Relaxed structures from a DFT study of these cases:
- tetrakis(dimethylamido)molybdenum adsorbed on a full inhibitor layer of acetic acid (bound by AcOH → C2H3O2* + ½ H2; 5.6 per nm²) on bare TiN(100)
- the reaction Mo(NMe2)4 → C8H23MoN4* + H* (by C-H scission, on the surface's metal atoms; Mo(NMe2)4 = tetrakis(dimethylamido)molybdenum) at a full inhibitor layer of acetic acid (bound by AcOH → C2H3O2* + ½ H2; 5.6 per nm²) on bare TiN(100)
- the reaction [C2H3O2]* + Mo(NMe2)4 → NMe2* + [C2H3O2]Mo(NMe2)3* (Mo(NMe2)4 = tetrakis(dimethylamido)molybdenum) at a full inhibitor layer of acetic acid (bound by AcOH → C2H3O2* + ½ H2; 5.6 per nm²) on bare TiN(100)
- tetrakis(dimethylamido)molybdenum adsorbed on a full inhibitor layer of acetic acid (bound by AcOH → C2H3O2* + ½ H2; 5.6 per nm²), less one molecule per cell, on bare TiN(100)

They can include metastable forms and reference structures, such as a clean host or a free molecule. Learned potentials proposed many of the starting structures, and made any amorphous part.

A slab (C26H51MoN84O18Ti80), relaxed in r2SCAN+rVV10 with the first 80 atoms held:
260
Lattice="13.3585 0 0 0 13.3585 0 0 0 27.5" pbc="T T F"
N 0 0 6
N 6.679 0 6
Ti 4.676 0.668 6
Ti 11.355 0.668 6
N 2.672 1.336 6
N 9.351 1.336 6
Ti 0.668 2.004 6
Ti 7.347 2.004 6
N 5.343 2.672 6
N 12.023 2.672 6
Ti 3.34 3.34 6
Ti 10.019 3.34 6
N 1.336 4.008 6
N 8.015 4.008 6
Ti 6.011 4.676 6
Ti 12.691 4.676 6
N 4.008 5.343 6
N 10.687 5.343 6
Ti 2.004 6.011 6
Ti 8.683 6.011 6
N 0 6.679 6
N 6.679 6.679 6
Ti 4.676 7.347 6
Ti 11.355 7.347 6
N 2.672 8.015 6
N 9.351 8.015 6
Ti 0.668 8.683 6
Ti 7.347 8.683 6
N 5.343 9.351 6
N 12.023 9.351 6
Ti 3.34 10.019 6
Ti 10.019 10.019 6
N 1.336 10.687 6
N 8.015 10.687 6
Ti 6.011 11.355 6
Ti 12.691 11.355 6
N 4.008 12.023 6
N 10.687 12.023 6
Ti 2.004 12.691 6
Ti 8.683 12.691 6
Ti 0 0 8.112
Ti 6.679 0 8.112
N 4.676 0.668 8.112
N 11.355 0.668 8.112
Ti 2.672 1.336 8.112
Ti 9.351 1.336 8.112
N 0.668 2.004 8.112
N 7.347 2.004 8.112
Ti 5.343 2.672 8.112
Ti 12.023 2.672 8.112
N 3.34 3.34 8.112
N 10.019 3.34 8.112
Ti 1.336 4.008 8.112
Ti 8.015 4.008 8.112
N 6.011 4.676 8.112
N 12.691 4.676 8.112
Ti 4.008 5.343 8.112
Ti 10.687 5.343 8.112
N 2.004 6.011 8.112
N 8.683 6.011 8.112
Ti 0 6.679 8.112
Ti 6.679 6.679 8.112
N 4.676 7.347 8.112
N 11.355 7.347 8.112
Ti 2.672 8.015 8.112
Ti 9.351 8.015 8.112
N 0.668 8.683 8.112
N 7.347 8.683 8.112
Ti 5.343 9.351 8.112
Ti 12.023 9.351 8.112
N 3.34 10.019 8.112
N 10.019 10.019 8.112
Ti 1.336 10.687 8.112
Ti 8.015 10.687 8.112
N 6.011 11.355 8.112
N 12.691 11.355 8.112
Ti 4.008 12.023 8.112
Ti 10.687 12.023 8.112
N 2.004 12.691 8.112
N 8.683 12.691 8.112
N 0.004 0.001 10.249
Ti 11.365 0.649 10.236
Ti 4.674 0.669 10.22
N 9.354 1.332 10.241
Ti 0.672 2.008 10.226
Ti 7.34 2 10.214
N 5.343 2.673 10.242
N 12.021 2.672 10.245
Ti 3.342 3.349 10.219
Ti 10.017 3.359 10.239
Ti 6.019 4.677 10.212
Ti 1.998 6.012 10.228
Ti 8.682 6.003 10.228
Ti 11.359 7.336 10.233
Ti 4.666 7.357 10.223
Ti 0.667 8.687 10.23
Ti 7.347 8.679 10.226
Ti 3.342 10.026 10.234
Ti 10.016 10.013 10.223
Ti 6.011 11.354 10.216
Ti 12.69 11.355 10.218
Ti 2.005 12.699 10.223
Ti 8.677 12.669 10.23
N 2.674 1.343 10.251
N 1.334 4.01 10.261
N 8.016 4.002 10.255
Ti 12.694 4.687 10.255
N 4.008 5.349 10.251
N 10.689 5.344 10.265
N 0.002 6.683 10.268
N 6.676 6.68 10.253
N 2.668 8.021 10.257
N 9.352 8.007 10.258
N 12.021 9.348 10.256
N 5.343 9.353 10.256
N 1.34 10.692 10.256
N 8.013 10.679 10.253
N 4.008 12.026 10.255
N 10.684 12.016 10.254
N 6.68 13.356 10.251
Ti 9.355 1.316 12.229
N 6.012 4.675 12.243
N 6.012 11.357 12.247
N 12.689 11.356 12.247
N 4.67 0.702 12.282
N 0.649 1.994 12.301
N 7.363 1.972 12.288
Ti 5.354 2.673 12.337
Ti 12.014 2.669 12.259
N 3.369 3.359 12.284
N 2.017 5.994 12.297
N 8.651 5.988 12.297
N 4.66 7.378 12.289
N 11.377 7.358 12.305
N 7.354 8.647 12.287
N 0.657 8.721 12.293
N 9.99 9.994 12.289
N 2.035 12.715 12.288
Ti 13.356 13.353 12.348
N 11.35 0.662 12.373
Ti 2.673 1.359 12.357
N 10.011 3.326 12.372
Ti 1.343 4.004 12.375
Ti 8.012 3.985 12.365
N 12.693 4.675 12.394
Ti 4.013 5.346 12.352
Ti 10.684 5.348 12.383
Ti 0.012 6.679 12.392
Ti 6.669 6.666 12.357
Ti 2.67 8.032 12.367
Ti 9.345 7.998 12.366
Ti 5.343 9.36 12.366
Ti 12.019 9.359 12.362
N 3.344 10.034 12.361
Ti 1.344 10.705 12.362
Ti 8.015 10.675 12.362
Ti 4.014 12.044 12.365
Ti 10.682 12.015 12.366
N 8.681 12.685 12.367
Ti 6.682 13.352 12.359
O 2.609 1.698 14.4
O 5.622 2.837 14.365
O 1.598 3.708 14.395
O 7.656 3.802 14.407
O 4.296 5.564 14.38
O 10.438 5.65 14.422
O 6.309 6.567 14.4
O 0.315 6.958 14.418
O 9.429 7.662 14.391
O 2.339 7.936 14.379
O 5.698 9.499 14.395
O 11.821 9.658 14.39
O 7.726 10.47 14.379
O 1.212 11.043 14.398
O 10.803 11.661 14.39
O 4.313 12.276 14.391
O 0.199 13.049 14.36
O 6.343 13.246 14.385
H 11.535 3.187 14.623
H 12.426 1.609 14.759
C 5.225 6.211 14.946
C 2.202 2.752 14.964
C 6.614 3.344 14.959
C 9.824 6.608 14.971
C 1.267 7.59 14.956
C 6.741 9.932 14.961
C 11.235 10.62 14.962
C 0.774 12.089 14.951
C 5.289 12.842 14.958
H 9.451 2.046 15.335
C 12.098 2.508 15.293
H 10.343 0.503 15.464
H 12.978 3.058 15.615
C 10.07 1.422 16
H 4.483 7.602 16.312
N 11.247 2.171 16.428
C 2.448 2.914 16.437
C 9.486 6.49 16.43
C 4.987 6.632 16.368
C 1.136 7.992 16.399
C 10.996 10.504 16.441
C 0.973 12.253 16.428
C 5.184 13.091 16.436
C 6.554 3.382 16.461
H 12.028 4.883 16.521
H 8.395 6.49 16.51
H 1.5 9.014 16.498
C 6.843 9.781 16.453
H 4.792 0.747 16.556
H 3.078 3.796 16.572
H 7.392 8.855 16.646
H 10.043 9.981 16.565
H 1.91 12.804 16.557
H 0.105 7.909 16.729
H 7.064 2.494 16.842
H 5.521 3.36 16.802
H 7.073 4.26 16.842
H 0.349 5.321 16.812
H 9.459 1.151 16.866
H 2.934 2.036 16.857
H 1.501 3.104 16.95
H 9.886 5.576 16.859
H 4.329 5.931 16.878
H 5.923 6.759 16.909
H 5.858 9.706 16.908
H 11.779 9.915 16.915
H 7.412 10.607 16.878
H 1.065 11.291 16.93
H 10.91 11.489 16.897
H 4.495 12.389 16.902
H 0.168 12.852 16.852
H 6.166 13.051 16.904
H 1.768 7.347 17.015
H 9.861 7.361 16.971
C 12.747 5.12 17.304
H 9.066 3.547 17.785
H 12.428 6.044 17.806
Mo 11.773 2.44 18.264
N 12.88 4.022 18.253
H 1.341 1.667 18.841
C 9.05 3.503 18.874
H 1.207 13.258 18.871
H 1.427 4.567 18.978
N 12.741 0.969 19.107
H 12.347 12.24 19.056
H 8.115 3.013 19.183
C 0.814 0.831 19.299
C 0.406 4.383 19.347
H 9.025 4.533 19.263
N 10.203 2.767 19.353
H 10.952 13.274 19.431
C 12.028 13.152 19.58
H 0.072 5.301 19.851
H 0.452 3.58 20.085
H 1.056 0.818 20.372
H 12.203 12.989 20.654
C 10.236 2.699 20.804
H 11.122 2.156 21.138
H 9.35 2.176 21.188
H 10.249 3.7 21.261

A slab (C26H51MoN84O18Ti80), relaxed in r2SCAN+rVV10 with the first 80 atoms held:
260
Lattice="13.3585 0 0 0 13.3585 0 0 0 27.5" pbc="T T F"
N 0 0 6
N 6.679 0 6
Ti 4.676 0.668 6
Ti 11.355 0.668 6
N 2.672 1.336 6
N 9.351 1.336 6
Ti 0.668 2.004 6
Ti 7.347 2.004 6
N 5.343 2.672 6
N 12.023 2.672 6
Ti 3.34 3.34 6
Ti 10.019 3.34 6
N 1.336 4.008 6
N 8.015 4.008 6
Ti 6.011 4.676 6
Ti 12.691 4.676 6
N 4.008 5.343 6
N 10.687 5.343 6
Ti 2.004 6.011 6
Ti 8.683 6.011 6
N 0 6.679 6
N 6.679 6.679 6
Ti 4.676 7.347 6
Ti 11.355 7.347 6
N 2.672 8.015 6
N 9.351 8.015 6
Ti 0.668 8.683 6
Ti 7.347 8.683 6
N 5.343 9.351 6
N 12.023 9.351 6
Ti 3.34 10.019 6
Ti 10.019 10.019 6
N 1.336 10.687 6
N 8.015 10.687 6
Ti 6.011 11.355 6
Ti 12.691 11.355 6
N 4.008 12.023 6
N 10.687 12.023 6
Ti 2.004 12.691 6
Ti 8.683 12.691 6
Ti 0 0 8.112
Ti 6.679 0 8.112
N 4.676 0.668 8.112
N 11.355 0.668 8.112
Ti 2.672 1.336 8.112
Ti 9.351 1.336 8.112
N 0.668 2.004 8.112
N 7.347 2.004 8.112
Ti 5.343 2.672 8.112
Ti 12.023 2.672 8.112
N 3.34 3.34 8.112
N 10.019 3.34 8.112
Ti 1.336 4.008 8.112
Ti 8.015 4.008 8.112
N 6.011 4.676 8.112
N 12.691 4.676 8.112
Ti 4.008 5.343 8.112
Ti 10.687 5.343 8.112
N 2.004 6.011 8.112
N 8.683 6.011 8.112
Ti 0 6.679 8.112
Ti 6.679 6.679 8.112
N 4.676 7.347 8.112
N 11.355 7.347 8.112
Ti 2.672 8.015 8.112
Ti 9.351 8.015 8.112
N 0.668 8.683 8.112
N 7.347 8.683 8.112
Ti 5.343 9.351 8.112
Ti 12.023 9.351 8.112
N 3.34 10.019 8.112
N 10.019 10.019 8.112
Ti 1.336 10.687 8.112
Ti 8.015 10.687 8.112
N 6.011 11.355 8.112
N 12.691 11.355 8.112
Ti 4.008 12.023 8.112
Ti 10.687 12.023 8.112
N 2.004 12.691 8.112
N 8.683 12.691 8.112
N 0.004 0.001 10.248
Ti 11.365 0.649 10.236
Ti 4.673 0.669 10.219
N 9.354 1.332 10.24
Ti 0.672 2.007 10.226
Ti 7.341 2 10.214
N 5.343 2.673 10.241
N 12.021 2.673 10.246
Ti 3.341 3.349 10.219
Ti 10.017 3.359 10.24
Ti 6.018 4.677 10.211
Ti 1.997 6.012 10.229
Ti 8.682 6.003 10.229
Ti 11.36 7.336 10.234
Ti 4.666 7.357 10.222
Ti 0.666 8.687 10.23
Ti 7.347 8.679 10.226
Ti 3.343 10.026 10.233
Ti 10.017 10.013 10.223
Ti 6.011 11.354 10.216
Ti 12.69 11.355 10.218
Ti 2.005 12.699 10.222
Ti 8.677 12.669 10.23
N 2.673 1.343 10.251
N 1.334 4.01 10.261
N 8.015 4.002 10.256
Ti 12.694 4.688 10.256
N 4.008 5.349 10.251
N 10.689 5.345 10.266
N 0.002 6.683 10.269
N 6.676 6.68 10.253
N 2.668 8.021 10.257
N 9.352 8.007 10.258
N 12.02 9.348 10.257
N 5.343 9.353 10.256
N 1.34 10.691 10.255
N 8.013 10.679 10.253
N 4.008 12.026 10.255
N 10.684 12.017 10.254
N 6.68 13.356 10.251
Ti 9.354 1.316 12.229
N 6.011 4.675 12.243
N 6.013 11.357 12.247
N 12.689 11.356 12.247
N 4.67 0.702 12.282
N 0.648 1.994 12.302
N 7.363 1.972 12.288
Ti 5.353 2.672 12.335
Ti 12.013 2.669 12.259
N 3.369 3.359 12.284
N 2.017 5.994 12.298
N 8.651 5.988 12.299
N 4.66 7.378 12.288
N 11.377 7.358 12.306
N 7.354 8.647 12.287
N 0.657 8.721 12.293
N 9.99 9.994 12.289
N 2.035 12.714 12.288
Ti 0 13.351 12.348
N 11.35 0.661 12.371
Ti 2.673 1.359 12.356
N 10.011 3.326 12.373
Ti 1.343 4.005 12.376
Ti 8.011 3.985 12.366
N 12.693 4.675 12.395
Ti 4.013 5.346 12.352
Ti 10.683 5.349 12.384
Ti 0.013 6.68 12.395
Ti 6.668 6.666 12.356
Ti 2.67 8.032 12.365
Ti 9.345 7.997 12.366
Ti 5.343 9.361 12.366
Ti 12.018 9.36 12.364
N 3.344 10.034 12.36
Ti 1.345 10.704 12.362
Ti 8.015 10.675 12.362
Ti 4.014 12.045 12.365
Ti 10.682 12.017 12.366
N 8.681 12.686 12.367
Ti 6.681 13.352 12.358
O 2.611 1.697 14.399
O 5.615 2.834 14.36
O 1.599 3.707 14.396
O 7.646 3.805 14.41
O 4.296 5.564 14.38
O 10.441 5.653 14.424
O 6.308 6.567 14.401
O 0.323 6.962 14.421
O 9.432 7.665 14.392
O 2.347 7.94 14.377
O 5.698 9.497 14.394
O 11.815 9.661 14.393
O 7.727 10.467 14.38
O 1.209 11.035 14.394
O 10.798 11.666 14.389
O 4.315 12.271 14.39
O 0.2 13.043 14.359
O 6.344 13.243 14.384
H 11.566 3.199 14.621
H 12.343 1.56 14.725
C 5.225 6.209 14.947
C 2.206 2.751 14.963
C 6.602 3.345 14.958
C 9.828 6.612 14.973
C 1.279 7.591 14.958
C 6.744 9.923 14.96
C 11.221 10.621 14.962
C 0.76 12.075 14.951
C 5.293 12.834 14.958
H 9.415 2.103 15.313
C 12.081 2.47 15.276
H 10.256 0.53 15.452
H 13 2.948 15.604
C 10.012 1.461 15.981
H 4.463 7.584 16.319
N 11.212 2.172 16.408
C 2.449 2.91 16.436
H 12.036 4.851 16.436
C 9.483 6.488 16.43
C 4.988 6.625 16.37
C 1.158 7.973 16.407
C 6.852 9.752 16.449
C 10.961 10.496 16.436
C 0.924 12.215 16.434
C 5.192 13.069 16.438
C 6.529 3.387 16.458
H 8.4 6.339 16.484
H 10.028 9.936 16.542
H 4.777 0.713 16.57
H 3.038 3.818 16.581
H 7.391 8.816 16.625
H 1.663 8.926 16.561
H 1.858 12.76 16.599
H 0.374 5.24 16.682
H 0.112 8.03 16.697
H 9.392 1.215 16.848
H 2.97 2.05 16.848
H 7.057 2.514 16.849
H 5.493 3.344 16.79
H 7.024 4.278 16.841
H 0.109 12.811 16.847
H 9.987 5.644 16.89
H 4.346 5.911 16.884
H 5.923 6.77 16.907
H 5.869 9.681 16.909
H 11.757 9.935 16.925
H 7.433 10.565 16.883
H 0.997 11.245 16.921
H 10.831 11.476 16.892
H 4.521 12.348 16.902
H 6.178 13.046 16.9
H 1.494 3.054 16.95
H 1.653 7.217 17.022
H 9.721 7.414 16.955
C 12.776 5.088 17.199
H 12.496 6.039 17.673
H 9.042 3.611 17.752
Mo 11.744 2.463 18.238
N 12.889 4.019 18.182
H 1.295 1.61 18.806
C 9.025 3.568 18.84
H 1.446 4.547 18.894
H 1.1 13.208 18.883
N 12.676 0.984 19.106
H 8.094 3.069 19.149
H 12.221 12.267 19.078
H 8.989 4.597 19.229
C 0.745 0.804 19.291
N 10.181 2.841 19.323
C 0.421 4.395 19.267
H 10.858 13.345 19.451
C 11.93 13.193 19.595
H 0.105 5.335 19.741
H 0.45 3.613 20.028
H 0.999 0.811 20.362
H 12.106 13.036 20.67
C 10.223 2.791 20.775
H 11.112 2.253 21.109
H 9.339 2.272 21.171
H 10.238 3.797 21.219

A slab (C26H51MoN84O18Ti80), relaxed in r2SCAN+rVV10 with the first 80 atoms held:
260
Lattice="13.3585 0 0 0 13.3585 0 0 0 27.5" pbc="T T F"
N 0 0 6
N 6.679 0 6
Ti 4.676 0.668 6
Ti 11.355 0.668 6
N 2.672 1.336 6
N 9.351 1.336 6
Ti 0.668 2.004 6
Ti 7.347 2.004 6
N 5.343 2.672 6
N 12.023 2.672 6
Ti 3.34 3.34 6
Ti 10.019 3.34 6
N 1.336 4.008 6
N 8.015 4.008 6
Ti 6.011 4.676 6
Ti 12.691 4.676 6
N 4.008 5.343 6
N 10.687 5.343 6
Ti 2.004 6.011 6
Ti 8.683 6.011 6
N 0 6.679 6
N 6.679 6.679 6
Ti 4.676 7.347 6
Ti 11.355 7.347 6
N 2.672 8.015 6
N 9.351 8.015 6
Ti 0.668 8.683 6
Ti 7.347 8.683 6
N 5.343 9.351 6
N 12.023 9.351 6
Ti 3.34 10.019 6
Ti 10.019 10.019 6
N 1.336 10.687 6
N 8.015 10.687 6
Ti 6.011 11.355 6
Ti 12.691 11.355 6
N 4.008 12.023 6
N 10.687 12.023 6
Ti 2.004 12.691 6
Ti 8.683 12.691 6
Ti 0 0 8.112
Ti 6.679 0 8.112
N 4.676 0.668 8.112
N 11.355 0.668 8.112
Ti 2.672 1.336 8.112
Ti 9.351 1.336 8.112
N 0.668 2.004 8.112
N 7.347 2.004 8.112
Ti 5.343 2.672 8.112
Ti 12.023 2.672 8.112
N 3.34 3.34 8.112
N 10.019 3.34 8.112
Ti 1.336 4.008 8.112
Ti 8.015 4.008 8.112
N 6.011 4.676 8.112
N 12.691 4.676 8.112
Ti 4.008 5.343 8.112
Ti 10.687 5.343 8.112
N 2.004 6.011 8.112
N 8.683 6.011 8.112
Ti 0 6.679 8.112
Ti 6.679 6.679 8.112
N 4.676 7.347 8.112
N 11.355 7.347 8.112
Ti 2.672 8.015 8.112
Ti 9.351 8.015 8.112
N 0.668 8.683 8.112
N 7.347 8.683 8.112
Ti 5.343 9.351 8.112
Ti 12.023 9.351 8.112
N 3.34 10.019 8.112
N 10.019 10.019 8.112
Ti 1.336 10.687 8.112
Ti 8.015 10.687 8.112
N 6.011 11.355 8.112
N 12.691 11.355 8.112
Ti 4.008 12.023 8.112
Ti 10.687 12.023 8.112
N 2.004 12.691 8.112
N 8.683 12.691 8.112
Ti 11.366 0.644 10.236
Ti 4.673 0.67 10.222
N 9.354 1.33 10.239
Ti 0.677 2.004 10.224
Ti 7.339 1.997 10.215
N 5.344 2.672 10.247
N 12.022 2.671 10.244
Ti 3.344 3.349 10.222
Ti 10.014 3.36 10.229
Ti 6.02 4.676 10.212
Ti 12.698 4.689 10.245
Ti 2.001 6.013 10.228
Ti 8.682 6.004 10.225
Ti 11.358 7.339 10.228
Ti 4.666 7.356 10.225
Ti 0.668 8.688 10.23
Ti 7.347 8.679 10.228
Ti 3.341 10.023 10.234
Ti 10.016 10.017 10.225
Ti 6.011 11.353 10.217
Ti 12.69 11.358 10.22
Ti 2.001 12.7 10.225
Ti 8.676 12.668 10.233
N 0.003 0.002 10.256
N 2.675 1.343 10.253
N 1.336 4.009 10.261
N 8.015 4.001 10.25
N 4.009 5.349 10.251
N 10.689 5.345 10.259
N 0.003 6.684 10.261
N 6.676 6.68 10.253
N 2.668 8.02 10.261
N 9.351 8.009 10.257
N 5.342 9.352 10.258
N 12.021 9.35 10.255
N 1.338 10.692 10.258
N 8.013 10.679 10.255
N 4.006 12.025 10.252
N 10.683 12.016 10.258
N 6.679 13.355 10.254
Ti 9.354 1.315 12.225
Ti 12.014 2.673 12.24
N 6.015 4.673 12.245
N 6.01 11.355 12.248
N 4.671 0.702 12.286
N 0.646 1.997 12.304
N 7.364 1.969 12.288
Ti 5.363 2.676 12.346
N 3.372 3.36 12.285
N 2.018 5.992 12.291
N 8.655 5.989 12.297
N 4.66 7.376 12.291
N 11.378 7.361 12.294
N 7.355 8.646 12.29
N 0.656 8.719 12.3
N 9.989 9.995 12.29
N 12.688 11.36 12.25
N 2.032 12.717 12.287
Ti 13.351 0.002 12.368
N 11.351 0.665 12.381
Ti 2.676 1.359 12.36
N 10.018 3.326 12.363
Ti 1.339 4.002 12.376
Ti 8.021 3.99 12.355
N 12.692 4.669 12.383
Ti 4.014 5.347 12.351
Ti 10.688 5.346 12.371
Ti 0.008 6.679 12.379
Ti 6.671 6.663 12.357
Ti 2.662 8.035 12.377
Ti 9.345 7.996 12.364
Ti 5.343 9.357 12.368
Ti 12.02 9.357 12.36
N 3.34 10.029 12.363
Ti 1.337 10.704 12.368
Ti 8.013 10.677 12.366
Ti 4.008 12.039 12.353
Ti 10.683 12.013 12.377
N 8.68 12.685 12.373
Ti 6.673 13.35 12.363
O 2.632 1.712 14.394
O 5.68 2.831 14.393
O 1.619 3.721 14.402
O 7.72 3.783 14.386
O 4.305 5.548 14.378
O 10.505 5.682 14.384
O 6.321 6.545 14.4
O 0.321 6.86 14.392
O 9.462 7.675 14.404
O 2.331 7.869 14.399
O 5.705 9.479 14.397
O 11.834 9.649 14.375
O 7.732 10.453 14.39
O 1.228 11.063 14.383
O 10.814 11.652 14.404
O 4.289 12.233 14.375
O 0.24 13.081 14.397
O 6.315 13.209 14.398
H 11.245 1.829 14.794
C 2.286 2.795 14.948
C 0.891 12.143 14.944
C 6.706 3.292 14.964
C 5.248 6.166 14.951
C 9.939 6.649 14.968
C 1.318 7.375 14.973
C 6.765 9.872 14.961
C 11.255 10.607 14.962
C 5.281 12.747 14.962
H 11.213 3.577 15.194
C 10.921 2.578 15.538
H 9.83 2.555 15.584
H 0.055 1.847 16.017
H 8.029 0.408 16.11
H 9.774 0.128 16.191
H 3.787 3.404 16.25
H 2.432 12.532 16.287
C 2.768 3.022 16.352
C 5.043 6.514 16.398
H 4.475 7.449 16.407
C 6.914 9.596 16.43
C 11.04 10.467 16.441
C 1.358 12.341 16.355
C 6.752 3.275 16.466
H 13.191 3.521 16.547
C 9.778 6.528 16.456
C 1.31 7.369 16.475
H 7.45 8.647 16.517
C 5.213 12.83 16.462
H 8.815 6.039 16.631
H 10.069 9.979 16.572
H 4.805 0.453 16.721
C 8.85 0.101 16.771
N 11.52 2.253 16.827
C 12.955 2.477 16.792
H 7.652 2.747 16.794
H 6.832 4.302 16.828
H 1.804 6.451 16.807
H 0.288 7.364 16.848
H 0.873 13.193 16.82
H 2.802 2.086 16.907
H 5.867 2.803 16.886
H 2.163 3.765 16.866
H 4.45 5.752 16.901
H 10.561 5.897 16.875
H 5.99 6.678 16.908
H 9.763 7.507 16.933
H 1.869 8.22 16.862
H 5.944 9.496 16.913
H 11.809 9.836 16.884
H 7.512 10.371 16.908
H 1.215 11.432 16.941
H 10.999 11.441 16.924
H 4.553 12.061 16.857
H 6.204 12.747 16.898
H 8.664 12.413 17.053
H 0.044 2.225 17.758
N 8.945 0.964 17.944
H 12.454 12.993 18.001
H 6.883 1.12 18.388
Mo 10.569 1.869 18.454
H 8.253 3.843 18.786
C 7.824 0.795 18.851
H 9.262 5.298 18.925
C 12.365 12.922 19.085
H 7.698 13.102 19.148
H 11.884 11.962 19.328
C 9.024 4.328 19.385
N 10.189 3.471 19.493
H 0.02 12.897 19.511
N 11.61 0.691 19.596
H 7.978 1.394 19.752
H 11.547 5.075 19.806
H 12.131 3.469 20.294
C 11.251 4.114 20.251
H 8.605 4.535 20.38
C 11.388 0.586 21.028
H 10.931 4.316 21.284
H 10.862 13.016 21.295
H 10.797 1.432 21.383
H 12.345 0.585 21.57
